Relaxed crystal structures

Nb3Si (Pm-3n), relaxed in LDA:
{"group": "Pm-3n", "cell": {"a": 5.028}, "sites": [["Nb", "6c", 0.25, 0, 0.5], ["Si", "2a", 0, 0, 0]]}
